Relaxed structures from a DFT study of In at the Σ5 (210)[001] symmetric tilt grain boundary in bcc Mo

They can include metastable forms and reference structures, such as a clean host or a free molecule. Learned potentials proposed many of the starting structures, and made any amorphous part.

A periodic cell (1 In and 145 Mo atoms), relaxed in r2SCAN with the first 21 atoms held:
146
Lattice="12.6031 0 0 0 7.0453 0 0 0 26.1918" pbc="T T T"
Mo 9.452 1.679 0
Mo 4.401 1.765 0.131
Mo 6.965 1.769 0.29
Mo 2.405 4.184 1.033
Mo 5.536 4.225 1.046
Mo 8.645 4.182 1.039
Mo 11.814 4.15 1.012
Mo 0.781 6.439 1.406
Mo 10.29 6.401 1.434
Mo 7.126 6.347 1.508
Mo 3.927 6.376 1.476
Mo 11.779 6.347 24.684
Mo 2.375 6.376 24.716
Mo 5.52 6.439 24.786
Mo 8.614 6.401 24.758
Mo 0.765 4.225 25.146
Mo 3.897 4.184 25.158
Mo 7.091 4.15 25.18
Mo 10.26 4.182 25.152
Mo 11.94 1.769 25.902
Mo 1.901 1.765 26.061
Mo 11.82 1.42 2.28
Mo 2.432 1.406 2.366
Mo 8.661 1.391 2.45
Mo 5.534 1.391 2.489
Mo 0.814 3.521 3.021
Mo 10.243 3.522 3.036
Mo 3.977 3.536 3.066
Mo 7.096 3.529 3.084
Mo 2.38 5.663 3.704
Mo 5.532 5.655 3.738
Mo 8.686 5.654 3.728
Mo 11.838 5.662 3.657
Mo 0.803 0.691 4.398
Mo 3.952 0.694 4.439
Mo 10.268 0.686 4.416
Mo 7.106 0.693 4.458
Mo 2.377 2.827 5.135
Mo 11.833 2.834 5.121
Mo 5.53 2.841 5.198
Mo 8.685 2.825 5.168
Mo 0.807 4.927 5.795
Mo 3.957 4.938 5.843
Mo 10.258 4.925 5.807
Mo 7.105 4.937 5.857
Mo 2.387 0.003 6.529
Mo 11.834 7.044 6.492
Mo 8.675 0.001 6.553
Mo 5.53 7.042 6.58
Mo 0.802 2.105 7.217
Mo 10.259 2.101 7.231
Mo 3.952 2.105 7.269
Mo 7.107 2.104 7.284
Mo 2.393 4.204 7.915
Mo 8.673 4.203 7.942
Mo 11.834 4.211 7.934
Mo 5.534 4.219 7.988
Mo 0.857 6.362 8.556
Mo 10.198 6.36 8.57
Mo 3.973 6.343 8.674
Mo 7.092 6.341 8.691
Mo 11.831 1.35 9.375
Mo 2.386 1.391 9.378
Mo 5.532 1.373 9.426
Mo 8.672 1.386 9.401
Mo 0.816 3.474 9.982
Mo 10.242 3.455 9.996
Mo 3.943 3.514 10.05
Mo 7.106 3.516 10.068
Mo 2.352 5.643 10.646
In 11.82 5.711 10.625
Mo 8.729 5.635 10.71
Mo 5.517 5.616 10.826
Mo 3.998 0.645 11.659
Mo 7.067 0.609 11.688
Mo 10.158 0.726 11.735
Mo 0.883 0.751 11.693
Mo 11.84 2.841 12.06
Mo 2.348 2.884 12.065
Mo 5.513 2.885 12.086
Mo 8.704 2.876 12.074
Mo 0.675 5.295 12.887
Mo 10.64 5.276 13.038
Mo 3.132 5.411 13.121
Mo 8.172 5.337 13.226
Mo 5.623 5.273 13.391
Mo 0.797 2.937 14.121
Mo 3.956 2.876 14.14
Mo 10.201 2.906 14.143
Mo 7.072 2.837 14.151
Mo 11.823 0.649 14.525
Mo 2.315 0.664 14.524
Mo 5.483 0.699 14.604
Mo 8.679 0.676 14.562
Mo 0.782 5.648 15.401
Mo 10.17 5.652 15.489
Mo 3.945 5.657 15.564
Mo 7.069 5.664 15.59
Mo 11.79 3.536 16.143
Mo 2.365 3.523 16.157
Mo 5.507 3.521 16.193
Mo 8.621 3.513 16.183
Mo 0.765 1.393 16.769
Mo 3.921 1.398 16.825
Mo 7.068 1.396 16.847
Mo 10.222 1.392 16.802
Mo 2.341 6.367 17.531
Mo 11.799 6.367 17.526
Mo 5.496 6.356 17.572
Mo 8.645 6.361 17.56
Mo 0.771 4.227 18.219
Mo 10.22 4.225 18.246
Mo 3.924 4.221 18.279
Mo 7.069 4.216 18.305
Mo 2.345 2.12 18.93
Mo 11.795 2.121 18.919
Mo 5.495 2.109 18.964
Mo 8.644 2.113 18.952
Mo 0.77 0.009 19.613
Mo 10.219 0.007 19.636
Mo 3.919 0.009 19.666
Mo 7.071 0.005 19.691
Mo 11.798 4.948 20.338
Mo 2.346 4.949 20.354
Mo 5.496 4.939 20.388
Mo 8.647 4.941 20.376
Mo 0.768 2.841 21.001
Mo 10.219 2.839 21.026
Mo 3.917 2.837 21.059
Mo 7.068 2.834 21.089
Mo 2.35 0.701 21.75
Mo 11.796 0.7 21.729
Mo 5.496 0.698 21.794
Mo 8.635 0.695 21.775
Mo 0.77 5.659 22.452
Mo 3.921 5.667 22.498
Mo 7.068 5.671 22.533
Mo 10.22 5.66 22.473
Mo 2.327 3.537 23.126
Mo 11.812 3.531 23.106
Mo 5.489 3.528 23.169
Mo 8.662 3.531 23.152
Mo 0.766 1.388 23.713
Mo 10.24 1.398 23.742
Mo 3.869 1.409 23.824
Mo 7.081 1.422 23.92

A slab (1 In and 145 Mo atoms), relaxed in r2SCAN with the first 21 atoms held:
146
Lattice="12.6031 0 0 0 7.0453 0 0 0 38.36" pbc="T T F"
Mo 2.376 6.385 17.696
Mo 5.518 6.445 17.735
Mo 8.611 6.407 17.716
Mo 11.773 6.369 17.674
Mo 0.765 4.234 18.107
Mo 3.894 4.19 18.112
Mo 7.087 4.167 18.13
Mo 10.257 4.192 18.113
Mo 11.947 1.785 18.876
Mo 1.913 1.766 19.008
Mo 9.458 1.677 19.153
Mo 4.397 1.759 19.28
Mo 6.964 1.787 19.431
Mo 2.398 4.194 20.187
Mo 5.528 4.236 20.19
Mo 8.638 4.195 20.188
Mo 11.805 4.174 20.171
Mo 0.776 6.447 20.563
Mo 3.915 6.391 20.597
Mo 7.118 6.372 20.633
Mo 10.282 6.41 20.575
Mo 5.489 4.869 6.503
Mo 8.643 4.867 6.5
In 0.769 2.905 6.753
Mo 3.966 2.891 7.11
Mo 7.068 2.853 7.055
Mo 10.169 2.893 7.106
Mo 5.502 0.794 7.705
Mo 8.634 0.794 7.7
Mo 2.384 0.691 7.767
Mo 11.753 0.692 7.764
Mo 7.067 5.634 8.338
Mo 3.935 5.683 8.332
Mo 10.203 5.685 8.328
Mo 0.768 5.706 8.407
Mo 5.499 3.512 9.113
Mo 8.637 3.512 9.11
Mo 2.361 3.584 9.084
Mo 11.776 3.585 9.08
Mo 0.767 1.449 9.722
Mo 3.897 1.404 9.774
Mo 7.067 1.406 9.779
Mo 10.239 1.405 9.767
Mo 2.326 6.349 10.479
Mo 5.477 6.345 10.501
Mo 8.658 6.345 10.496
Mo 11.812 6.349 10.475
Mo 0.768 4.244 11.181
Mo 3.911 4.251 11.185
Mo 7.067 4.25 11.223
Mo 10.226 4.252 11.176
Mo 2.345 2.126 11.889
Mo 5.497 2.125 11.915
Mo 8.638 2.124 11.911
Mo 11.794 2.125 11.883
Mo 0.77 0.028 12.562
Mo 3.926 0.019 12.603
Mo 7.066 0.034 12.627
Mo 10.209 0.019 12.59
Mo 2.344 4.959 13.306
Mo 5.497 4.952 13.335
Mo 8.636 4.954 13.328
Mo 11.796 4.958 13.296
Mo 7.067 2.848 14.027
Mo 0.768 2.857 13.959
Mo 3.921 2.855 13.992
Mo 10.214 2.857 13.971
Mo 2.351 0.711 14.714
Mo 5.497 0.71 14.739
Mo 8.631 0.707 14.727
Mo 11.793 0.71 14.699
Mo 0.769 5.677 15.409
Mo 3.924 5.68 15.441
Mo 10.214 5.674 15.428
Mo 7.066 5.681 15.463
Mo 5.487 3.542 16.117
Mo 8.659 3.544 16.108
Mo 2.324 3.556 16.085
Mo 11.808 3.552 16.071
Mo 0.764 1.407 16.666
Mo 10.242 1.412 16.698
Mo 3.873 1.422 16.767
Mo 7.083 1.428 16.861
Mo 11.807 1.436 21.444
Mo 2.417 1.423 21.524
Mo 5.528 1.41 21.632
Mo 8.655 1.415 21.605
Mo 0.802 3.543 22.18
Mo 3.967 3.558 22.211
Mo 7.088 3.55 22.226
Mo 10.233 3.552 22.195
Mo 11.829 5.688 22.835
Mo 2.368 5.684 22.859
Mo 5.521 5.678 22.887
Mo 8.68 5.679 22.877
Mo 0.795 0.712 23.564
Mo 3.939 0.713 23.581
Mo 7.102 0.715 23.604
Mo 10.263 0.711 23.569
Mo 2.369 2.857 24.297
Mo 5.522 2.864 24.341
Mo 8.679 2.86 24.326
Mo 11.828 2.855 24.279
Mo 0.795 4.949 24.959
Mo 3.942 4.965 24.992
Mo 7.101 4.963 24.992
Mo 10.257 4.96 24.981
Mo 2.364 0.03 25.695
Mo 5.521 0.027 25.722
Mo 8.682 0.026 25.714
Mo 11.832 0.03 25.681
Mo 0.796 2.136 26.387
Mo 3.942 2.125 26.401
Mo 7.101 2.133 26.417
Mo 10.257 2.124 26.395
Mo 2.371 4.256 27.099
Mo 5.529 4.256 27.124
Mo 8.672 4.254 27.118
Mo 11.826 4.254 27.092
Mo 0.796 6.349 27.771
Mo 7.1 6.347 27.823
Mo 3.958 6.353 27.829
Mo 10.241 6.351 27.821
Mo 2.376 1.41 28.536
Mo 5.535 1.427 28.535
Mo 8.666 1.426 28.53
Mo 11.822 1.409 28.531
Mo 0.798 3.534 29.182
Mo 3.951 3.528 29.197
Mo 10.248 3.528 29.192
Mo 7.1 3.57 29.246
Mo 2.378 5.657 29.972
Mo 5.526 5.7 29.957
Mo 8.673 5.699 29.953
Mo 11.82 5.656 29.968
Mo 0.797 0.772 30.572
Mo 3.967 0.806 30.61
Mo 7.1 0.768 30.575
Mo 10.231 0.805 30.605
Mo 5.474 2.875 31.192
Mo 8.726 2.874 31.189
Mo 2.351 2.886 31.272
Mo 11.846 2.883 31.269
Mo 3.909 4.895 31.801
Mo 10.29 4.896 31.797
Mo 0.795 4.778 31.854

A slab (1 In and 145 Mo atoms), relaxed in r2SCAN with the first 21 atoms held:
146
Lattice="12.6031 0 0 0 7.0453 0 0 0 38.36" pbc="T T F"
Mo 2.376 6.385 17.696
Mo 5.518 6.445 17.735
Mo 8.611 6.407 17.716
Mo 11.773 6.369 17.674
Mo 0.765 4.234 18.107
Mo 3.894 4.19 18.112
Mo 7.087 4.167 18.13
Mo 10.257 4.192 18.113
Mo 11.947 1.785 18.876
Mo 1.913 1.766 19.008
Mo 9.458 1.677 19.153
Mo 4.397 1.759 19.28
Mo 6.964 1.787 19.431
Mo 2.398 4.194 20.187
Mo 5.528 4.236 20.19
Mo 8.638 4.195 20.188
Mo 11.805 4.174 20.171
Mo 0.776 6.447 20.563
Mo 3.915 6.391 20.597
Mo 7.118 6.372 20.633
Mo 10.282 6.41 20.575
Mo 5.482 4.864 6.501
Mo 8.652 4.862 6.497
Mo 0.768 2.694 7.139
Mo 3.972 2.866 7.113
Mo 7.068 2.871 7.06
Mo 10.162 2.869 7.109
Mo 2.329 0.792 7.702
Mo 5.487 0.787 7.721
Mo 8.651 0.787 7.716
Mo 11.81 0.794 7.699
Mo 7.068 5.64 8.32
Mo 3.933 5.658 8.335
Mo 10.204 5.66 8.33
Mo 0.768 5.751 8.42
Mo 2.341 3.554 9.048
Mo 11.797 3.555 9.044
Mo 5.494 3.532 9.12
Mo 8.642 3.531 9.116
Mo 0.768 1.429 9.794
Mo 3.905 1.417 9.778
Mo 7.068 1.399 9.782
Mo 10.232 1.418 9.771
Mo 2.332 6.35 10.46
Mo 5.48 6.351 10.503
Mo 8.656 6.351 10.497
Mo 11.807 6.351 10.455
Mo 0.768 4.241 11.177
Mo 3.912 4.249 11.189
Mo 10.225 4.25 11.18
Mo 7.067 4.252 11.216
Mo 2.347 2.129 11.891
Mo 5.497 2.13 11.914
Mo 8.637 2.129 11.91
Mo 11.792 2.128 11.886
Mo 0.77 0.018 12.575
Mo 3.926 0.022 12.603
Mo 7.066 0.028 12.628
Mo 10.209 0.021 12.59
Mo 2.347 4.964 13.306
Mo 5.497 4.955 13.329
Mo 8.637 4.956 13.322
Mo 11.793 4.965 13.296
Mo 0.768 2.858 13.96
Mo 3.921 2.855 13.998
Mo 7.067 2.851 14.026
Mo 10.214 2.857 13.978
Mo 2.351 0.713 14.714
Mo 5.496 0.711 14.736
Mo 8.633 0.708 14.724
Mo 11.792 0.713 14.699
Mo 0.769 5.675 15.411
Mo 3.923 5.681 15.441
Mo 10.214 5.675 15.427
Mo 7.066 5.685 15.47
Mo 5.486 3.545 16.11
Mo 8.66 3.547 16.102
Mo 2.324 3.555 16.086
Mo 11.808 3.551 16.071
Mo 0.764 1.406 16.666
Mo 10.239 1.412 16.7
Mo 3.875 1.421 16.77
Mo 7.082 1.432 16.865
Mo 11.806 1.437 21.441
Mo 2.414 1.422 21.521
Mo 5.527 1.408 21.63
Mo 8.655 1.414 21.605
Mo 0.799 3.546 22.186
Mo 3.965 3.555 22.214
Mo 7.088 3.55 22.23
Mo 10.232 3.552 22.196
Mo 11.826 5.689 22.834
Mo 2.366 5.682 22.852
Mo 5.52 5.676 22.885
Mo 8.678 5.679 22.879
Mo 0.791 0.713 23.562
Mo 3.937 0.713 23.585
Mo 7.098 0.714 23.603
Mo 10.259 0.712 23.573
Mo 2.367 2.857 24.291
Mo 5.519 2.863 24.336
Mo 8.676 2.856 24.328
Mo 11.822 2.854 24.278
Mo 0.79 4.953 24.967
Mo 3.94 4.964 24.989
Mo 7.098 4.964 25.002
Mo 10.251 4.958 24.984
Mo 2.364 0.032 25.683
Mo 5.517 0.026 25.714
Mo 8.681 0.019 25.72
Mo 11.825 0.025 25.68
Mo 0.791 2.132 26.383
Mo 3.939 2.13 26.395
Mo 7.098 2.132 26.415
Mo 10.248 2.132 26.413
Mo 8.671 4.249 27.127
Mo 2.365 4.255 27.091
Mo 5.527 4.253 27.124
Mo 11.817 4.251 27.096
Mo 3.949 6.35 27.823
Mo 10.234 6.349 27.823
Mo 0.783 6.35 27.783
Mo 7.094 6.35 27.827
Mo 2.367 1.41 28.525
Mo 5.535 1.419 28.531
Mo 8.667 1.418 28.516
Mo 11.81 1.421 28.517
Mo 0.798 3.532 29.173
Mo 3.94 3.527 29.193
Mo 10.239 3.539 29.253
Mo 7.092 3.555 29.255
Mo 8.636 5.734 29.919
Mo 11.877 5.679 29.916
Mo 2.389 5.649 29.979
Mo 5.506 5.672 29.968
Mo 10.231 0.748 30.621
Mo 0.814 0.795 30.571
Mo 3.956 0.801 30.601
Mo 7.082 0.759 30.589
Mo 8.692 2.754 31.167
Mo 11.873 2.82 31.209
Mo 5.461 2.857 31.189
Mo 2.36 2.877 31.254
Mo 0.743 4.838 31.818
Mo 3.915 4.874 31.809
In 10.258 5.039 32.191

A slab (1 In and 146 Mo atoms), relaxed in r2SCAN with the first 21 atoms held:
147
Lattice="12.6031 0 0 0 7.0453 0 0 0 38.36" pbc="T T F"
Mo 2.376 6.385 17.696
Mo 5.518 6.445 17.735
Mo 8.611 6.407 17.716
Mo 11.773 6.369 17.674
Mo 0.765 4.234 18.107
Mo 3.894 4.19 18.112
Mo 7.087 4.167 18.13
Mo 10.257 4.192 18.113
Mo 11.947 1.785 18.876
Mo 1.913 1.766 19.008
Mo 9.458 1.677 19.153
Mo 4.397 1.759 19.28
Mo 6.964 1.787 19.431
Mo 2.398 4.194 20.187
Mo 5.528 4.236 20.19
Mo 8.638 4.195 20.188
Mo 11.805 4.174 20.171
Mo 0.776 6.447 20.563
Mo 3.915 6.391 20.597
Mo 7.118 6.372 20.633
Mo 10.282 6.41 20.575
In 2.362 5.039 6.107
Mo 5.451 4.833 6.48
Mo 8.618 4.871 6.494
Mo 7.065 2.872 7.05
Mo 0.789 2.757 7.128
Mo 3.975 2.818 7.088
Mo 10.162 2.854 7.113
Mo 2.329 0.747 7.672
Mo 5.515 0.792 7.73
Mo 8.659 0.798 7.704
Mo 11.784 0.756 7.712
Mo 7.091 5.643 8.323
Mo 10.208 5.668 8.336
Mo 0.734 5.733 8.375
Mo 3.977 5.68 8.382
Mo 2.338 3.539 9.039
Mo 11.794 3.553 9.045
Mo 5.5 3.529 9.126
Mo 8.643 3.524 9.112
Mo 0.763 1.418 9.777
Mo 3.91 1.42 9.777
Mo 7.07 1.406 9.78
Mo 10.235 1.416 9.775
Mo 5.488 6.347 10.516
Mo 8.651 6.346 10.484
Mo 11.793 6.348 10.473
Mo 2.332 6.35 10.468
Mo 0.767 4.248 11.166
Mo 3.917 4.251 11.195
Mo 7.068 4.25 11.217
Mo 10.226 4.25 11.183
Mo 2.346 2.131 11.88
Mo 5.495 2.129 11.915
Mo 8.64 2.127 11.911
Mo 11.796 2.129 11.884
Mo 0.773 0.018 12.572
Mo 3.926 0.023 12.604
Mo 7.069 0.03 12.632
Mo 10.213 0.023 12.593
Mo 2.347 4.961 13.304
Mo 5.495 4.95 13.332
Mo 8.64 4.955 13.322
Mo 11.794 4.962 13.299
Mo 0.769 2.857 13.957
Mo 3.919 2.853 14.001
Mo 7.067 2.853 14.028
Mo 10.215 2.857 13.98
Mo 2.35 0.713 14.712
Mo 5.496 0.71 14.736
Mo 8.633 0.708 14.727
Mo 11.792 0.712 14.698
Mo 0.77 5.675 15.41
Mo 3.923 5.681 15.44
Mo 10.216 5.676 15.426
Mo 7.066 5.685 15.472
Mo 5.486 3.544 16.113
Mo 8.66 3.546 16.103
Mo 11.809 3.549 16.072
Mo 2.324 3.554 16.085
Mo 0.765 1.406 16.667
Mo 10.24 1.411 16.7
Mo 3.874 1.42 16.771
Mo 7.083 1.432 16.864
Mo 11.807 1.435 21.443
Mo 2.417 1.423 21.524
Mo 5.529 1.41 21.633
Mo 8.655 1.414 21.605
Mo 0.802 3.542 22.18
Mo 7.088 3.55 22.226
Mo 3.967 3.557 22.212
Mo 10.234 3.552 22.196
Mo 11.829 5.687 22.836
Mo 2.368 5.682 22.859
Mo 5.521 5.677 22.888
Mo 8.68 5.678 22.877
Mo 0.795 0.711 23.564
Mo 3.939 0.712 23.582
Mo 7.102 0.715 23.604
Mo 10.263 0.71 23.569
Mo 2.37 2.856 24.297
Mo 5.522 2.863 24.341
Mo 8.68 2.859 24.327
Mo 11.828 2.854 24.279
Mo 0.795 4.948 24.959
Mo 3.942 4.964 24.992
Mo 7.101 4.962 24.993
Mo 10.257 4.959 24.981
Mo 2.364 0.029 25.695
Mo 5.521 0.026 25.722
Mo 8.683 0.025 25.715
Mo 11.832 0.029 25.681
Mo 0.797 2.135 26.387
Mo 3.942 2.124 26.401
Mo 7.101 2.132 26.417
Mo 10.257 2.123 26.395
Mo 2.371 4.255 27.1
Mo 5.529 4.255 27.125
Mo 8.672 4.253 27.118
Mo 11.826 4.253 27.092
Mo 0.796 6.348 27.771
Mo 7.101 6.346 27.824
Mo 3.958 6.352 27.829
Mo 10.242 6.35 27.822
Mo 2.376 1.409 28.537
Mo 5.536 1.426 28.535
Mo 8.666 1.425 28.53
Mo 11.822 1.408 28.531
Mo 0.798 3.533 29.183
Mo 3.951 3.527 29.197
Mo 10.248 3.527 29.192
Mo 7.1 3.569 29.246
Mo 2.379 5.656 29.972
Mo 5.527 5.699 29.957
Mo 8.673 5.698 29.953
Mo 11.82 5.655 29.968
Mo 0.798 0.771 30.572
Mo 3.968 0.805 30.61
Mo 7.1 0.767 30.575
Mo 10.231 0.804 30.605
Mo 5.474 2.874 31.193
Mo 8.726 2.873 31.19
Mo 2.351 2.885 31.272
Mo 11.847 2.882 31.269
Mo 3.909 4.893 31.801
Mo 10.29 4.894 31.797
Mo 0.795 4.777 31.854

A slab (1 In and 145 Mo atoms), relaxed in r2SCAN with the first 21 atoms held:
146
Lattice="12.6031 0 0 0 7.0453 0 0 0 38.36" pbc="T T F"
Mo 2.376 6.385 17.696
Mo 5.518 6.445 17.735
Mo 8.611 6.407 17.716
Mo 11.773 6.369 17.674
Mo 0.765 4.234 18.107
Mo 3.894 4.19 18.112
Mo 7.087 4.167 18.13
Mo 10.257 4.192 18.113
Mo 11.947 1.785 18.876
Mo 1.913 1.766 19.008
Mo 9.458 1.677 19.153
Mo 4.397 1.759 19.28
Mo 6.964 1.787 19.431
Mo 2.398 4.194 20.187
Mo 5.528 4.236 20.19
Mo 8.638 4.195 20.188
Mo 11.805 4.174 20.171
Mo 0.776 6.447 20.563
Mo 3.915 6.391 20.597
Mo 7.118 6.372 20.633
Mo 10.282 6.41 20.575
Mo 5.48 4.865 6.501
Mo 8.649 4.863 6.497
Mo 0.767 2.695 7.14
Mo 3.971 2.867 7.113
Mo 7.066 2.872 7.06
Mo 10.16 2.87 7.11
Mo 2.328 0.793 7.703
Mo 5.485 0.788 7.721
Mo 8.649 0.787 7.717
Mo 11.808 0.795 7.7
Mo 7.066 5.64 8.32
Mo 3.932 5.659 8.335
Mo 10.201 5.66 8.33
Mo 0.766 5.751 8.42
Mo 2.34 3.554 9.048
Mo 11.795 3.556 9.044
Mo 5.492 3.532 9.12
Mo 8.64 3.531 9.116
Mo 0.766 1.429 9.795
Mo 3.903 1.417 9.778
Mo 7.066 1.399 9.782
Mo 10.231 1.418 9.771
Mo 2.33 6.351 10.46
Mo 5.478 6.351 10.503
Mo 8.655 6.351 10.498
Mo 11.805 6.351 10.455
Mo 0.766 4.241 11.177
Mo 3.911 4.249 11.189
Mo 10.223 4.25 11.18
Mo 7.066 4.252 11.216
Mo 2.346 2.13 11.891
Mo 5.496 2.13 11.915
Mo 8.636 2.129 11.91
Mo 11.791 2.129 11.886
Mo 0.769 0.019 12.575
Mo 3.925 0.022 12.604
Mo 7.065 0.028 12.629
Mo 10.208 0.021 12.59
Mo 2.346 4.965 13.306
Mo 5.495 4.955 13.329
Mo 8.637 4.956 13.322
Mo 11.792 4.965 13.296
Mo 0.767 2.858 13.96
Mo 3.92 2.856 13.999
Mo 7.066 2.851 14.027
Mo 10.213 2.857 13.978
Mo 2.35 0.714 14.714
Mo 5.495 0.711 14.736
Mo 8.632 0.708 14.725
Mo 11.792 0.713 14.699
Mo 0.768 5.676 15.411
Mo 3.923 5.682 15.441
Mo 10.214 5.675 15.428
Mo 7.065 5.686 15.47
Mo 5.485 3.545 16.11
Mo 8.659 3.547 16.102
Mo 2.323 3.556 16.085
Mo 11.808 3.551 16.071
Mo 0.764 1.407 16.666
Mo 10.239 1.412 16.7
Mo 3.874 1.422 16.77
Mo 7.082 1.432 16.866
Mo 11.812 1.439 21.438
Mo 2.417 1.427 21.52
Mo 5.529 1.413 21.634
Mo 8.658 1.418 21.607
Mo 0.803 3.551 22.188
Mo 3.968 3.561 22.214
Mo 7.089 3.556 22.232
Mo 10.235 3.557 22.198
Mo 11.829 5.696 22.833
Mo 2.37 5.692 22.857
Mo 5.524 5.683 22.888
Mo 8.68 5.683 22.878
Mo 0.796 0.718 23.562
Mo 3.943 0.723 23.591
Mo 7.102 0.722 23.605
Mo 10.261 0.721 23.579
Mo 2.37 2.864 24.29
Mo 5.526 2.869 24.343
Mo 8.678 2.865 24.329
Mo 11.83 2.862 24.272
Mo 0.797 4.961 24.961
Mo 3.943 4.97 24.992
Mo 7.103 4.978 25.005
Mo 10.259 4.965 24.981
Mo 2.366 0.041 25.694
Mo 5.527 0.039 25.724
Mo 8.68 0.038 25.717
Mo 11.832 0.04 25.68
Mo 0.798 2.15 26.38
Mo 3.948 2.14 26.412
Mo 7.103 2.147 26.42
Mo 10.254 2.139 26.406
Mo 2.375 4.266 27.094
Mo 5.535 4.265 27.113
Mo 8.67 4.263 27.106
Mo 11.826 4.264 27.087
Mo 0.798 6.371 27.761
Mo 3.958 6.365 27.821
Mo 10.244 6.363 27.813
Mo 7.102 6.383 27.873
Mo 2.372 1.421 28.539
Mo 5.525 1.449 28.536
Mo 8.68 1.449 28.531
Mo 11.83 1.42 28.535
Mo 0.8 3.562 29.177
Mo 3.944 3.558 29.193
Mo 10.259 3.557 29.188
Mo 7.102 3.553 29.255
Mo 5.486 5.666 29.91
Mo 8.717 5.666 29.904
Mo 2.372 5.682 29.962
Mo 11.831 5.681 29.959
Mo 0.8 0.794 30.558
Mo 4.035 0.807 30.595
Mo 10.168 0.806 30.59
In 7.103 0.63 31.172
Mo 5.431 2.99 31.181
Mo 8.773 2.989 31.178
Mo 2.351 2.914 31.262
Mo 11.852 2.912 31.26
Mo 3.868 4.94 31.812
Mo 10.335 4.94 31.808
Mo 0.798 4.773 31.873

A slab (1 In and 145 Mo atoms), relaxed in r2SCAN with the first 21 atoms held:
146
Lattice="12.6031 0 0 0 7.0453 0 0 0 38.36" pbc="T T F"
Mo 2.376 6.385 17.696
Mo 5.518 6.445 17.735
Mo 8.611 6.407 17.716
Mo 11.773 6.369 17.674
Mo 0.765 4.234 18.107
Mo 3.894 4.19 18.112
Mo 7.087 4.167 18.13
Mo 10.257 4.192 18.113
Mo 11.947 1.785 18.876
Mo 1.913 1.766 19.008
Mo 9.458 1.677 19.153
Mo 4.397 1.759 19.28
Mo 6.964 1.787 19.431
Mo 2.398 4.194 20.187
Mo 5.528 4.236 20.19
Mo 8.638 4.195 20.188
Mo 11.805 4.174 20.171
Mo 0.776 6.447 20.563
Mo 3.915 6.391 20.597
Mo 7.118 6.372 20.633
Mo 10.282 6.41 20.575
Mo 5.481 4.862 6.501
Mo 8.651 4.86 6.497
Mo 0.768 2.692 7.139
Mo 3.972 2.865 7.113
Mo 7.067 2.869 7.061
Mo 10.162 2.867 7.11
Mo 2.329 0.792 7.703
Mo 5.486 0.786 7.722
Mo 8.65 0.785 7.717
Mo 11.809 0.793 7.7
Mo 7.067 5.638 8.32
Mo 3.933 5.657 8.335
Mo 10.203 5.658 8.33
Mo 0.767 5.749 8.42
Mo 2.341 3.552 9.048
Mo 11.796 3.554 9.044
Mo 5.494 3.53 9.12
Mo 8.642 3.529 9.116
Mo 0.767 1.427 9.795
Mo 3.904 1.416 9.778
Mo 7.067 1.398 9.782
Mo 10.232 1.416 9.771
Mo 2.331 6.349 10.46
Mo 5.479 6.349 10.503
Mo 8.656 6.349 10.498
Mo 11.806 6.349 10.455
Mo 0.767 4.24 11.177
Mo 3.912 4.248 11.189
Mo 7.067 4.25 11.216
Mo 10.224 4.248 11.18
Mo 2.347 2.128 11.891
Mo 5.497 2.128 11.915
Mo 8.637 2.127 11.91
Mo 11.792 2.127 11.886
Mo 0.77 0.017 12.575
Mo 3.926 0.021 12.604
Mo 7.066 0.026 12.629
Mo 10.208 0.02 12.591
Mo 2.347 4.963 13.306
Mo 5.496 4.954 13.329
Mo 8.637 4.955 13.322
Mo 11.793 4.964 13.296
Mo 7.067 2.85 14.027
Mo 0.768 2.857 13.96
Mo 3.921 2.855 13.999
Mo 10.214 2.857 13.978
Mo 2.351 0.713 14.714
Mo 5.496 0.71 14.736
Mo 8.633 0.708 14.725
Mo 11.792 0.712 14.699
Mo 0.769 5.675 15.411
Mo 3.923 5.681 15.441
Mo 10.214 5.675 15.427
Mo 7.065 5.685 15.47
Mo 5.485 3.545 16.111
Mo 8.66 3.546 16.102
Mo 2.324 3.555 16.086
Mo 11.808 3.551 16.071
Mo 0.764 1.406 16.667
Mo 10.239 1.411 16.7
Mo 3.874 1.421 16.77
Mo 7.082 1.432 16.866
Mo 11.808 1.437 21.443
Mo 2.418 1.423 21.523
Mo 5.529 1.41 21.632
Mo 8.657 1.415 21.605
Mo 0.803 3.543 22.18
Mo 7.089 3.548 22.228
Mo 3.967 3.559 22.218
Mo 10.235 3.555 22.202
Mo 11.829 5.688 22.836
Mo 2.369 5.683 22.86
Mo 5.523 5.678 22.886
Mo 8.679 5.679 22.874
Mo 0.796 0.714 23.566
Mo 3.941 0.713 23.582
Mo 7.102 0.716 23.61
Mo 10.262 0.71 23.57
Mo 2.369 2.855 24.297
Mo 5.524 2.865 24.339
Mo 8.679 2.861 24.325
Mo 11.83 2.854 24.279
Mo 0.795 4.949 24.961
Mo 3.945 4.968 25.001
Mo 7.102 4.962 24.993
Mo 10.256 4.963 24.991
Mo 2.365 0.027 25.695
Mo 5.524 0.028 25.718
Mo 8.681 0.027 25.71
Mo 11.833 0.027 25.68
Mo 0.797 2.143 26.404
Mo 3.943 2.122 26.398
Mo 7.102 2.139 26.42
Mo 10.257 2.121 26.392
Mo 2.371 4.254 27.101
Mo 5.528 4.255 27.127
Mo 8.676 4.254 27.12
Mo 11.828 4.253 27.094
Mo 7.101 6.348 27.819
Mo 0.797 6.353 27.771
Mo 3.956 6.357 27.84
Mo 10.244 6.356 27.833
Mo 2.372 1.418 28.525
Mo 5.532 1.422 28.537
Mo 8.671 1.421 28.532
Mo 11.827 1.417 28.519
Mo 3.952 3.528 29.186
Mo 10.249 3.528 29.18
Mo 0.799 3.559 29.232
Mo 7.101 3.576 29.254
Mo 2.396 5.675 29.932
Mo 11.804 5.673 29.929
Mo 5.535 5.682 29.977
Mo 8.668 5.681 29.974
Mo 0.798 0.702 30.6
Mo 3.968 0.836 30.618
Mo 7.101 0.76 30.559
Mo 10.233 0.836 30.612
Mo 2.363 2.828 31.216
Mo 11.837 2.826 31.214
Mo 5.484 2.87 31.205
Mo 8.718 2.869 31.202
Mo 3.885 4.854 31.786
Mo 10.316 4.855 31.783
In 0.797 5.083 32.3
